Relaxed structures from a DFT study of an O vacancy near the interface of SiO2 on GaN(1-100)

They can include metastable forms and reference structures, such as a clean host or a free molecule. Learned potentials proposed many of the starting structures, and made any amorphous part.

A periodic cell (Ga160H8N160O139Si70, charge +1, net moment 1 μB), relaxed in HSE06:
537
Lattice="12.7344 10.3688 0 -12.7344 10.3688 0 -0.7418 0.9081 25.2844" pbc="T T T"
N -1.835 4.709 0.427
N -1.835 15.072 0.421
Ga -1.844 2.741 0.614
N 4.574 4.799 0.603
Ga 1.396 8.045 0.607
N -1.896 9.895 0.641
N 1.461 10.037 0.608
Ga -1.836 13.097 0.594
N 4.576 15.229 0.621
Ga 1.376 2.802 0.717
N -5.012 4.604 0.704
N 1.39 4.743 0.67
Ga -1.799 7.941 0.663
Ga -4.99 8.004 0.721
Ga 7.731 8.013 0.698
N 10.839 9.886 0.67
N -11.352 10.036 0.651
Ga 1.4 13.157 0.697
N -5.014 14.972 0.687
N 1.398 15.115 0.684
Ga -1.803 18.301 0.658
Ga 1.4 18.397 0.717
Ga 4.552 8.052 0.796
N 4.619 10.01 0.822
Ga -8.172 13.204 0.763
Ga 4.591 13.255 0.8
Ga -8.159 8.018 0.922
N -8.143 9.971 0.913
N -5.059 9.977 0.921
N 7.69 9.982 0.908
Ga -5.026 13.058 0.917
Ga 7.729 13.059 0.948
Ga -0.253 5.432 1.483
Ga -0.22 10.605 1.499
Ga -3.398 15.727 1.544
Ga -0.256 15.775 1.485
Ga -0.278 0.248 1.566
N -0.241 2.192 1.595
Ga -3.391 5.363 1.555
Ga 6.165 5.409 1.639
Ga 2.974 5.471 1.585
N -3.385 7.312 1.638
N -0.181 7.382 1.594
N -0.234 12.556 1.574
Ga 2.97 15.828 1.619
N -3.39 17.676 1.62
N -0.186 17.737 1.604
Ga -6.552 5.407 1.667
N -6.547 7.349 1.736
N 2.924 7.412 1.667
N 6.155 7.354 1.681
Ga -3.396 10.574 1.724
Ga 9.327 10.579 1.736
Ga -9.782 10.655 1.743
Ga 2.987 10.65 1.693
N -3.358 12.519 1.7
N 9.398 12.522 1.736
N -9.782 12.593 1.688
N 2.983 12.606 1.685
N 2.931 17.773 1.736
Ga 6.139 10.635 1.836
N -6.657 12.569 1.81
N 6.106 12.578 1.833
Ga -6.59 10.635 1.873
Ga -0.234 2.832 3.439
N -3.386 4.773 3.424
N -0.231 4.79 3.356
N 2.97 4.807 3.427
Ga -0.201 8.008 3.431
N -0.213 9.972 3.374
Ga -0.231 13.185 3.419
N -3.391 15.138 3.411
N -0.232 15.151 3.356
N 2.973 15.17 3.449
N -0.222 20.333 3.409
Ga -3.369 2.821 3.532
Ga 2.956 2.857 3.513
Ga -3.381 7.969 3.479
Ga 2.943 8.02 3.498
Ga 6.154 7.992 3.519
Ga 9.345 7.966 3.467
N -3.39 9.928 3.525
N 9.344 9.924 3.533
N -9.788 9.975 3.529
N 2.964 9.979 3.496
Ga -3.378 13.185 3.507
Ga 2.966 13.213 3.511
N -6.587 15.164 3.481
N 6.154 15.162 3.504
Ga -0.211 18.368 3.454
Ga -9.791 8.016 3.56
Ga -6.563 7.991 3.567
N -6.593 9.943 3.633
N 6.144 9.944 3.605
Ga -6.603 13.219 3.594
Ga 6.146 13.212 3.614
Ga 1.353 5.431 4.343
N -1.781 2.179 4.42
N 1.349 2.205 4.387
Ga -4.963 5.416 4.402
Ga -1.79 5.421 4.356
Ga 4.546 5.44 4.398
N -4.96 7.361 4.441
N -1.774 7.37 4.393
N 1.358 7.38 4.411
N 4.538 7.384 4.421
N 7.759 7.36 4.415
Ga -11.397 10.619 4.404
Ga -1.776 10.589 4.382
Ga 1.35 10.613 4.371
Ga 10.944 10.59 4.405
N -1.788 12.547 4.399
N -4.975 12.554 4.431
N 1.351 12.57 4.377
Ga -4.972 15.785 4.385
Ga -1.797 15.779 4.35
Ga 1.349 15.788 4.352
Ga 4.551 15.802 4.416
N -1.787 17.73 4.392
N 1.347 17.741 4.433
N -8.188 7.381 4.451
Ga -8.202 10.614 4.479
Ga -4.965 10.595 4.466
Ga 4.537 10.609 4.46
Ga 7.761 10.591 4.459
N -8.207 12.567 4.454
N 4.535 12.564 4.461
N 7.771 12.551 4.451
Ga -1.798 2.829 6.248
Ga 1.36 2.837 6.229
N -4.972 4.781 6.238
N -1.797 4.785 6.203
N 1.364 4.791 6.191
N 4.558 4.793 6.233
Ga -1.778 8.007 6.24
N -11.373 9.97 6.231
N -1.787 9.962 6.221
N 1.365 9.972 6.21
N 10.945 9.957 6.236
Ga -1.801 13.194 6.232
Ga 1.359 13.198 6.22
N -4.976 15.151 6.224
N -1.802 15.15 6.197
N 1.361 15.155 6.197
N 4.559 15.159 6.247
Ga -1.786 18.372 6.242
Ga -8.187 8.014 6.292
Ga -4.971 8.007 6.277
Ga 1.371 8.016 6.251
Ga 4.545 8.013 6.266
Ga 7.755 8.005 6.257
N -8.194 9.965 6.287
N -4.977 9.96 6.283
N 4.543 9.963 6.273
N 7.755 9.956 6.278
Ga -8.185 13.209 6.275
Ga -4.974 13.197 6.263
Ga 4.551 13.205 6.279
Ga 7.764 13.196 6.277
Ga 1.364 18.382 6.272
Ga -0.216 5.426 7.149
Ga 2.951 5.431 7.138
N -9.786 12.563 7.148
N -0.222 12.558 7.148
N 2.946 12.561 7.144
Ga -6.571 15.793 7.149
Ga -0.222 15.79 7.149
Ga 2.95 15.796 7.143
N -0.218 2.19 7.159
Ga -3.377 5.419 7.161
N -6.583 7.375 7.178
N -3.365 7.371 7.164
N -0.198 7.378 7.202
N 2.952 7.383 7.198
N 6.147 7.374 7.164
Ga -9.79 10.609 7.176
Ga -6.585 10.606 7.171
Ga -3.371 10.603 7.162
Ga -0.209 10.602 7.156
Ga 2.945 10.606 7.161
Ga 6.147 10.603 7.164
Ga 9.356 10.601 7.166
N -6.575 12.563 7.16
N -3.385 12.56 7.174
N 6.16 12.56 7.165
N 9.354 12.558 7.186
Ga -3.383 15.785 7.152
Ga 6.166 15.792 7.159
N -3.375 17.737 7.156
N -0.207 17.743 7.208
N 2.949 17.75 7.21
Ga -0.214 20.973 7.171
Ga -0.224 2.835 8.986
N -3.379 4.783 8.999
N -0.218 4.792 8.989
N 2.955 4.793 8.969
Ga -6.59 8.014 9.017
Ga -3.362 8.015 8.995
Ga 6.144 8.013 9.004
N -9.779 9.968 8.998
N -6.589 9.964 8.989
N -3.381 9.971 8.99
N -0.207 9.964 8.985
N 2.955 9.968 8.987
N 6.145 9.963 8.983
N 9.352 9.969 8.993
Ga -9.773 13.205 8.972
Ga -6.568 13.208 8.992
Ga -3.394 13.201 9.017
Ga -0.227 13.202 8.976
Ga 2.959 13.202 8.967
Ga 6.165 13.207 8.994
Ga 9.343 13.202 9.026
N -6.562 15.161 8.988
N -3.383 15.151 8.992
N -0.223 15.159 8.987
N 2.954 15.16 8.97
N 6.172 15.16 8.994
Ga -3.366 18.382 8.989
N -0.207 20.332 8.997
Ga -0.179 8.015 9.056
Ga 2.957 8.023 9.055
Ga -0.184 18.383 9.063
Ga 2.955 18.392 9.068
N -1.8 2.2 9.941
N 1.37 2.177 9.861
Ga -4.965 5.405 9.937
Ga 4.56 5.439 9.872
Ga 1.371 5.454 9.907
N -4.968 7.358 9.865
N 7.764 7.358 9.859
Ga -11.357 10.581 9.94
Ga -8.183 10.592 9.913
Ga -4.996 10.623 9.877
Ga -1.788 10.608 9.908
Ga 1.377 10.579 9.931
Ga 4.549 10.592 9.904
Ga 7.736 10.623 9.874
Ga 10.944 10.609 9.913
N 1.366 12.545 9.853
N -8.167 12.553 9.865
N -4.994 12.58 9.949
N -1.803 12.569 9.933
N 4.564 12.552 9.86
Ga -4.965 15.774 9.936
Ga -1.807 15.781 9.948
Ga 1.369 15.821 9.902
Ga 4.558 15.807 9.874
Ga -1.801 5.412 9.951
N -8.185 7.389 9.984
N -1.779 7.367 9.951
N 4.551 7.389 9.974
N 7.74 12.579 9.95
N -1.784 17.735 9.952
N 1.401 7.399 10.074
N 1.398 17.766 10.079
Ga 1.38 2.873 11.638
Ga 7.776 8.038 11.643
Ga 1.375 13.239 11.629
N 1.363 4.835 11.716
N 4.567 4.804 11.673
Ga -4.961 8.035 11.65
N -8.201 9.957 11.73
N -5.012 9.98 11.673
N -1.785 9.955 11.72
N 4.533 9.959 11.722
N 7.723 9.982 11.67
N 10.95 9.956 11.726
Ga -8.175 13.217 11.665
Ga 4.555 13.214 11.66
N 1.362 15.201 11.707
N 4.564 15.169 11.673
Ga -1.789 2.849 11.78
N -4.946 4.777 11.795
N -1.823 4.797 11.8
Ga -1.774 8.007 11.772
Ga 4.579 8.025 11.838
N -11.347 9.931 11.759
N 1.383 9.933 11.751
Ga -5.017 13.204 11.813
Ga -1.794 13.219 11.771
Ga 7.715 13.203 11.813
N -4.941 15.147 11.798
N -1.827 15.167 11.798
Ga -1.775 18.379 11.773
Ga -8.158 8.022 11.851
Ga 1.413 8.014 12.008
Ga 1.411 18.381 12.015
N -9.779 12.599 12.513
N 2.949 12.598 12.506
N -0.158 2.147 12.611
Ga 2.989 5.41 12.648
N -6.484 7.333 12.614
N 6.254 7.337 12.604
N -3.41 7.425 12.646
Ga -3.407 10.581 12.59
Ga 9.326 10.585 12.59
N -3.394 12.515 12.635
N -0.166 12.52 12.605
N 9.34 12.518 12.637
Ga -6.584 15.75 12.647
Ga 6.148 15.745 12.65
Ga 2.984 15.77 12.644
N -3.41 17.799 12.646
Ga -6.598 10.547 12.667
Ga -0.201 10.55 12.686
Ga 6.135 10.548 12.659
Ga -9.773 10.619 12.714
Ga 2.959 10.617 12.707
N -6.637 12.511 12.722
N 6.092 12.51 12.716
Ga -0.211 15.745 12.736
Ga -0.199 20.916 12.691
Ga -3.388 5.445 12.799
Ga -0.211 5.369 12.751
Ga -3.385 15.82 12.81
N -0.24 7.326 12.901
N -0.241 17.697 12.906
N 3.105 7.37 13.088
N 3.099 17.724 13.102
H -3.362 12.783 13.618
H 9.365 12.789 13.62
O 2.893 4.446 14.147
O 2.887 14.812 14.147
Si 0.049 2.758 14.242
O -0.185 4.335 14.248
Si 6.379 7.973 14.248
O -6.637 9.538 14.188
O 6.101 9.541 14.18
O -3.57 9.773 14.184
O 9.164 9.779 14.185
H -9.858 10.3 14.196
H 2.872 10.29 14.188
Si 0.046 13.148 14.227
Si -9.831 13.231 14.156
Si 2.893 13.227 14.15
O -0.156 14.729 14.236
O -6.745 14.781 14.174
O 5.977 14.775 14.174
Si -6.359 7.97 14.258
Si -3.512 8.181 14.253
O -0.232 9.622 14.26
Si -6.972 13.212 14.326
Si 5.75 13.205 14.321
Si -3.512 18.556 14.252
O -0.215 19.986 14.264
Si -0.581 8.083 14.504
Si -0.579 18.452 14.512
O -3.257 5.051 14.574
O -3.225 15.468 14.596
O 1.52 2.303 14.78
O -8.453 12.721 14.813
O 1.506 12.665 14.764
O 4.268 12.714 14.806
O 5.214 7.09 14.936
Si 3.639 7.491 14.861
O -4.901 7.604 14.887
O 7.834 7.608 14.883
O -2.123 7.759 14.934
Si 3.626 17.831 14.874
O -2.122 18.14 14.937
O -7.525 7.092 14.953
O -1.056 1.907 15.054
O -1.095 12.366 15.054
O -6.055 12.548 15.443
O 6.659 12.527 15.434
O -9.1 8.912 15.643
O 3.675 8.929 15.648
O 0.181 7.391 15.738
O 2.863 6.455 15.819
O 0.172 17.776 15.765
O 2.874 16.802 15.864
Si -3.371 4.71 16.136
Si -3.342 15.161 16.168
O -4.843 4.162 16.471
O -4.789 14.539 16.471
Si -1.369 2.289 16.586
O -2.376 3.512 16.552
Si -1.327 12.768 16.596
O -2.279 14.038 16.637
Si -5.444 13.13 16.813
Si 7.272 13.099 16.806
O 8.257 11.885 17.129
O -3.092 5.847 17.245
Si -8.816 9.182 17.224
Si 3.881 9.19 17.249
O -4.482 11.906 17.172
O 0.01 2.753 17.272
O 0.093 13.143 17.25
O -3.161 16.331 17.272
Si 2.816 6.431 17.447
Si 0.122 7.585 17.355
O 10.779 11.4 17.409
O -1.925 11.51 17.398
Si 0.118 17.978 17.381
Si 2.807 16.803 17.493
O 0.382 9.165 17.573
O 2.762 10.298 17.619
O 0.448 19.546 17.601
O -9.892 10.306 17.678
O -7.37 9.648 17.816
O 1.28 6.6 17.912
O 3.653 7.73 17.932
O 1.266 16.985 17.946
O -9.091 7.751 17.955
O 5.254 9.699 17.959
O 3.455 5.115 18.125
O -6.416 13.443 18.05
O 6.322 13.367 18.066
O -1.212 7.253 18.171
Si -3.332 11.497 18.182
Si 9.363 11.489 18.19
O 3.431 15.504 18.215
O -1.234 17.693 18.193
Si -11.26 10.02 18.496
Si 1.423 9.991 18.47
Si -2.575 6.524 18.605
Si -2.608 16.972 18.642
O -3.57 10.029 18.717
Si 0.444 2.538 18.806
O 8.996 10.091 18.831
Si 0.457 12.892 18.802
O 1.674 3.485 19.086
O -3.735 7.519 19.102
O 0.807 11.344 19.05
O -11.898 11.369 19.051
O 1.672 13.833 19.158
O -3.742 17.962 19.215
Si 3.127 4.06 19.314
O 9.446 12.678 19.289
Si -6.983 9.879 19.396
O -3.311 12.604 19.362
O -8.55 13.221 19.392
O 4.182 13.194 19.374
Si 3.127 14.4 19.371
Si -6.962 12.978 19.484
Si 5.766 12.959 19.511
Si 5.592 9.899 19.555
O 1.83 9.006 19.663
O -6.638 11.421 19.694
O -0.773 13.335 19.726
O -0.747 2.961 19.791
Si -4.086 8.93 19.757
O 6.069 11.416 19.822
O 1.845 19.459 19.755
O -2.273 5.617 19.935
O -5.699 9.03 19.889
Si 8.484 8.971 19.854
O -2.275 16.017 19.934
O 6.866 8.976 19.972
O -8.275 9.503 20.297
Si -2.136 2.456 20.416
Si -2.105 12.786 20.427
O 4.275 9.647 20.482
Si -9.63 8.736 20.663
O -6.312 13.777 20.745
O 6.416 13.819 20.729
O 3.338 17.539 20.745
O 3.125 4.739 20.77
Si 2.916 8.814 20.822
O 3.387 7.294 20.933
O 3.175 15.002 20.865
O -1.778 11.317 20.978
O 10.839 11.352 20.992
O -4.544 15.705 21.131
O -4.553 5.378 21.155
O 5.504 5.804 21.236
O -3.279 9.143 21.158
Si -2.955 5.123 21.324
O 9.193 9.264 21.298
Si -2.945 15.473 21.312
O 5.503 16.211 21.261
O -2.644 3.543 21.486
Si 3.905 5.914 21.512
O -2.598 13.9 21.48
Si -6.006 15.153 21.536
Si 6.722 15.175 21.544
Si 3.901 16.261 21.513
O -0.676 8.997 21.792
Si -2.004 9.941 21.782
Si 10.595 9.968 21.788
O -10.132 9.194 22.127
O 2.057 9.176 22.132
O -2.373 5.793 22.715
O -2.383 16.158 22.708
Si 0.587 9.297 22.796
O 3.498 5.784 23.088
O -12.28 10.743 23.072
O 0.3 10.875 23.139
O 3.454 16.304 23.081
O 6.752 15.039 23.166
O -5.944 15.056 23.164
Si -11.115 9.58 23.265
O -2.259 10.436 23.294
O 10.592 10.463 23.339
O 8.229 11.038 23.844
O -4.569 11.081 23.848
O 2.625 11.276 23.85
O -7.373 10.974 23.931
O 5.431 11.08 23.891
O -4.449 6.616 23.969
O -10.214 10.925 24.004
O -4.437 17.027 23.98
Si -2.844 6.477 24.114
O -7.078 6.796 24.121
O 5.641 6.801 24.114
Si -2.832 16.846 24.111
O 0.571 8.432 24.155
Si -5.802 16.241 24.246
O 0.998 18.87 24.246
Si -5.808 5.841 24.257
Si -3.021 11.411 24.286
Si 9.752 11.41 24.312
Si -11.822 11.648 24.342
Si 1.092 11.663 24.271
O -2.625 2.6 24.394
O 0.731 2.836 24.364
Si 4.05 6.607 24.352
O -2.28 7.932 24.388
O -2.692 12.977 24.365
O 0.779 13.224 24.376
Si 4.07 17.035 24.372
O -2.203 18.282 24.387
O 3.49 8.082 24.52
H -5.708 8.728 24.489
H 7.02 8.74 24.465
Si 6.866 11.533 24.549
Si 4.031 11.677 24.5
O -8.948 13.093 24.531
O 4.081 13.271 24.546
O -9.129 8.182 24.563
Si -8.752 11.523 24.586
Si -5.936 11.509 24.566
O -6.011 13.083 24.659
O 6.965 13.103 24.67
H 0.675 5.987 24.989
H 0.699 16.343 25
